Relaxed surfaces of Zr3Sr2N5 (R-3m)

Miller indices refer to the conventional cell with roughly a = 3.3 Å, c = 43.3 Å. A slab's termination, or an adsorbate's site, needn't be the most stable one. Unless it was free, the lattice is the bulk crystal's, which may come from another functional.

A (1 0 -1 10) slab (25 N, 10 Sr and 15 Zr atoms), relaxed in r2SCAN:
50
Lattice="3.3384 0 0 0 17.4118 0 0 0 25.4959" pbc="T T F"
Sr 1.669 1.825 7.674
Sr 1.669 12.217 7.733
N 0 4.072 7.834
N 0 14.278 7.874
Zr 1.669 5.421 8.063
N 0 7.145 8.089
Zr 1.669 15.728 8.085
N 0 17.319 8.059
Zr 1.669 8.733 8.236
N 0 10.175 8.155
N 1.669 5.533 10.16
N 1.669 15.87 10.153
Zr 0 0.051 10.287
Sr 0 3.478 10.323
N 1.669 1.527 10.42
Zr 0 7.039 10.389
N 1.669 8.689 10.351
Zr 0 10.403 10.43
Sr 0 13.809 10.359
N 1.669 11.839 10.491
N 0 0.084 12.572
N 0 7.155 12.573
Zr 1.669 1.6 12.748
Zr 1.669 8.664 12.691
N 0 10.306 12.748
Sr 1.669 15.501 12.717
Sr 1.669 5.111 12.779
Zr 1.669 11.948 12.805
N 0 3.116 12.924
N 0 13.457 12.923
N 1.669 8.774 15.005
N 1.669 1.673 15.076
Sr 0 6.803 15.137
Zr 0 10.209 15.066
N 1.669 11.923 15.144
Zr 0 13.573 15.107
Zr 0 3.149 15.209
Sr 0 17.134 15.172
N 1.669 4.742 15.343
N 1.669 15.079 15.336
N 0 10.437 17.341
Zr 1.669 11.879 17.26
N 0 3.293 17.437
Zr 1.669 4.885 17.411
N 0 13.468 17.407
Zr 1.669 15.191 17.433
N 0 6.335 17.622
N 0 16.54 17.662
Sr 1.669 1.375 17.822
Sr 1.669 8.395 17.762

A (1 0 -1 10) slab with N4Sr4Zr2 beyond the crystal's formula (44 N, 20 Sr and 26 Zr atoms), relaxed in r2SCAN:
90
Lattice="3.3384 0 0 0 34.8237 0 0 0 25.4959" pbc="T T F"
Sr 1.669 30.424 6.631
Sr 1.669 18.833 7.338
N 0 31.947 7.6
Sr 1.669 1.982 7.741
Sr 1.669 12.093 7.703
N 0 14.127 7.833
N 0 4.043 7.947
N 0 17.138 7.902
Zr 1.669 15.555 8.02
Zr 1.669 33.407 8.11
N 0 0.068 8.167
Zr 1.669 5.413 8.171
N 0 7.086 8.151
N 0 10.101 8.168
Zr 1.669 8.666 8.276
Sr 0 21.063 10.004
N 1.669 15.826 10.068
Sr 0 31.106 10.101
N 1.669 33.302 10.146
Zr 0 17.445 10.159
N 1.669 18.942 10.226
N 1.669 5.513 10.262
Sr 0 13.749 10.323
N 1.669 23.104 10.32
Zr 0 0.121 10.42
N 1.669 8.659 10.393
Zr 0 10.364 10.436
Sr 0 3.478 10.476
Zr 0 7.019 10.468
N 1.669 11.795 10.473
Zr 0 24.454 10.521
N 1.669 26.121 10.512
N 1.669 29.144 10.472
N 1.669 1.538 10.582
Zr 0 27.708 10.576
N 0 17.515 12.396
Zr 1.669 19.051 12.526
N 0 7.149 12.636
Sr 1.669 15.509 12.611
N 0 24.567 12.645
N 0 0.074 12.72
Zr 1.669 8.669 12.723
N 0 10.306 12.748
N 0 27.718 12.748
Zr 1.669 29.379 12.708
Sr 1.669 32.903 12.688
Zr 1.669 11.944 12.773
N 0 20.538 12.776
Sr 1.669 22.533 12.808
Zr 1.669 26.057 12.788
Sr 1.669 5.103 12.884
N 0 13.463 12.86
N 0 30.869 12.851
Zr 1.669 1.561 12.97
N 0 3.097 13.1
N 1.669 19.074 14.914
Zr 0 27.728 14.92
N 1.669 8.817 15.023
Zr 0 13.594 15.028
Sr 0 17.134 15.02
N 1.669 26.292 15.024
N 1.669 29.315 14.984
Zr 0 30.981 14.975
Zr 0 10.248 15.06
N 1.669 11.954 15.102
Zr 0 20.491 15.076
Sr 0 6.863 15.173
N 1.669 15.1 15.234
N 1.669 32.331 15.176
N 1.669 1.67 15.27
Zr 0 3.167 15.336
N 1.669 22.134 15.35
N 1.669 4.787 15.428
Sr 0 24.33 15.395
Sr 0 34.373 15.492
Zr 1.669 11.946 17.219
N 0 10.511 17.327
N 0 13.526 17.345
Zr 1.669 15.199 17.325
N 0 20.544 17.329
Zr 1.669 22.028 17.386
Zr 1.669 5.057 17.476
N 0 16.569 17.549
N 0 3.474 17.594
N 0 6.485 17.663
Sr 1.669 8.519 17.793
Sr 1.669 18.631 17.755
N 0 23.489 17.895
Sr 1.669 1.78 18.158
Sr 1.669 25.012 18.864

A (1 0 -1 10) slab with Sr2 beyond the crystal's formula (50 N, 22 Sr and 30 Zr atoms), relaxed in r2SCAN:
102
Lattice="3.3384 0 0 0 34.8237 0 0 0 29.8963" pbc="T T F"
Sr 0 11.428 7.4
N 0 11.142 9.843
Sr 1.669 16.079 9.816
Sr 1.669 8.908 9.891
Sr 1.669 26.427 9.928
Sr 1.669 33.446 9.877
N 0 18.284 10.025
N 0 0.854 10.054
N 0 28.483 10.073
Zr 1.669 2.202 10.288
N 0 3.916 10.321
Zr 1.669 12.634 10.296
N 0 14.142 10.274
Zr 1.669 19.642 10.259
N 0 21.357 10.287
Zr 1.669 29.932 10.282
N 0 31.521 10.26
N 0 6.935 10.386
Zr 1.669 22.946 10.436
N 0 24.388 10.358
Zr 1.669 5.495 10.457
N 1.669 12.67 12.342
N 1.669 2.318 12.387
N 1.669 19.748 12.356
N 1.669 30.073 12.351
Sr 0 0.266 12.54
Sr 0 10.593 12.502
Zr 0 14.302 12.522
Sr 0 17.7 12.516
Zr 0 31.663 12.481
Zr 0 3.822 12.622
N 1.669 5.47 12.574
Zr 0 7.185 12.634
N 1.669 15.751 12.626
Zr 0 21.252 12.588
N 1.669 22.903 12.551
Zr 0 24.617 12.627
Sr 0 28.019 12.56
N 1.669 33.139 12.622
N 1.669 8.634 12.664
N 1.669 26.048 12.694
N 0 3.944 14.819
N 0 14.306 14.766
N 0 21.37 14.771
N 0 31.697 14.771
Zr 1.669 5.455 14.915
N 0 7.106 14.948
Sr 1.669 12.302 14.9
Zr 1.669 22.877 14.889
N 0 24.518 14.948
Sr 1.669 29.705 14.92
Zr 1.669 33.202 14.936
Sr 1.669 1.909 14.997
Zr 1.669 8.756 14.982
Zr 1.669 15.833 14.961
Sr 1.669 19.33 14.977
Zr 1.669 26.159 15.007
N 0 10.267 15.077
N 0 17.338 15.125
N 0 27.666 15.125
N 0 34.729 15.13
N 1.669 5.578 17.232
N 1.669 22.987 17.203
Zr 0 7.027 17.262
N 1.669 8.742 17.322
Zr 0 10.39 17.274
N 1.669 15.896 17.274
Sr 0 21.016 17.337
Zr 0 24.419 17.269
N 1.669 26.132 17.345
Zr 0 27.783 17.309
N 1.669 33.284 17.27
Sr 0 3.618 17.395
Sr 0 13.946 17.357
Zr 0 17.373 17.415
Sr 0 31.335 17.381
Zr 0 34.733 17.375
N 1.669 11.893 17.509
N 1.669 18.962 17.545
N 1.669 29.287 17.54
N 1.669 1.541 17.555
Zr 1.669 8.717 19.44
N 0 7.276 19.511
N 0 24.647 19.539
Zr 1.669 26.089 19.461
N 0 0.069 19.622
Zr 1.669 1.577 19.6
N 0 10.296 19.575
Zr 1.669 12.009 19.608
N 0 17.515 19.637
Zr 1.669 19.103 19.614
N 0 27.679 19.609
Zr 1.669 29.393 19.637
N 0 13.358 19.843
N 0 20.552 19.823
N 0 30.751 19.871
Sr 1.669 5.304 20.006
Sr 1.669 15.589 20.02
Sr 1.669 22.608 19.969
N 0 3.07 20.054
Sr 1.669 32.957 20.081
Sr 0 2.783 22.496

A (1 0 -1 10) slab with N4Sr4Zr2 beyond the crystal's formula (24 N, 12 Sr and 14 Zr atoms), relaxed in r2SCAN:
50
Lattice="3.3384 0 0 0 17.4118 0 0 0 27.7164" pbc="T T F"
Sr 1.669 9.375 6.83
Sr 1.669 15.769 7.348
N 0 11.046 7.582
N 0 14.036 7.872
Zr 1.669 12.524 7.964
Sr 0 0.442 10.018
N 1.669 12.622 9.993
Sr 0 10.433 10.105
Zr 0 14.299 10.169
N 1.669 15.759 10.207
N 1.669 2.486 10.271
Zr 0 3.824 10.466
N 1.669 5.504 10.477
Zr 0 7.069 10.521
N 1.669 8.503 10.476
N 0 14.314 12.372
Sr 1.669 12.277 12.514
N 0 3.942 12.567
Zr 1.669 15.865 12.582
N 0 7.072 12.668
Zr 1.669 8.75 12.706
N 0 10.247 12.75
Sr 1.669 1.88 12.752
Zr 1.669 5.436 12.759
N 0 17.339 12.779
N 1.669 15.885 14.938
N 1.669 5.565 14.967
Zr 0 7.062 15.01
N 1.669 8.739 15.049
Zr 0 10.376 14.958
Sr 0 13.932 14.964
N 1.669 11.87 15.149
Zr 0 17.359 15.135
Sr 0 3.534 15.203
N 1.669 1.498 15.344
N 0 7.309 17.24
Zr 1.669 8.742 17.196
N 0 10.307 17.24
Zr 1.669 11.988 17.25
N 0 13.326 17.445
N 0 0.052 17.509
Zr 1.669 1.513 17.547
Sr 1.669 5.379 17.611
N 0 3.19 17.723
Sr 1.669 15.37 17.698
N 1.669 1.776 19.845
Zr 0 3.287 19.753
N 1.669 4.766 20.134
Sr 0 0.043 20.369
Sr 0 6.437 20.887
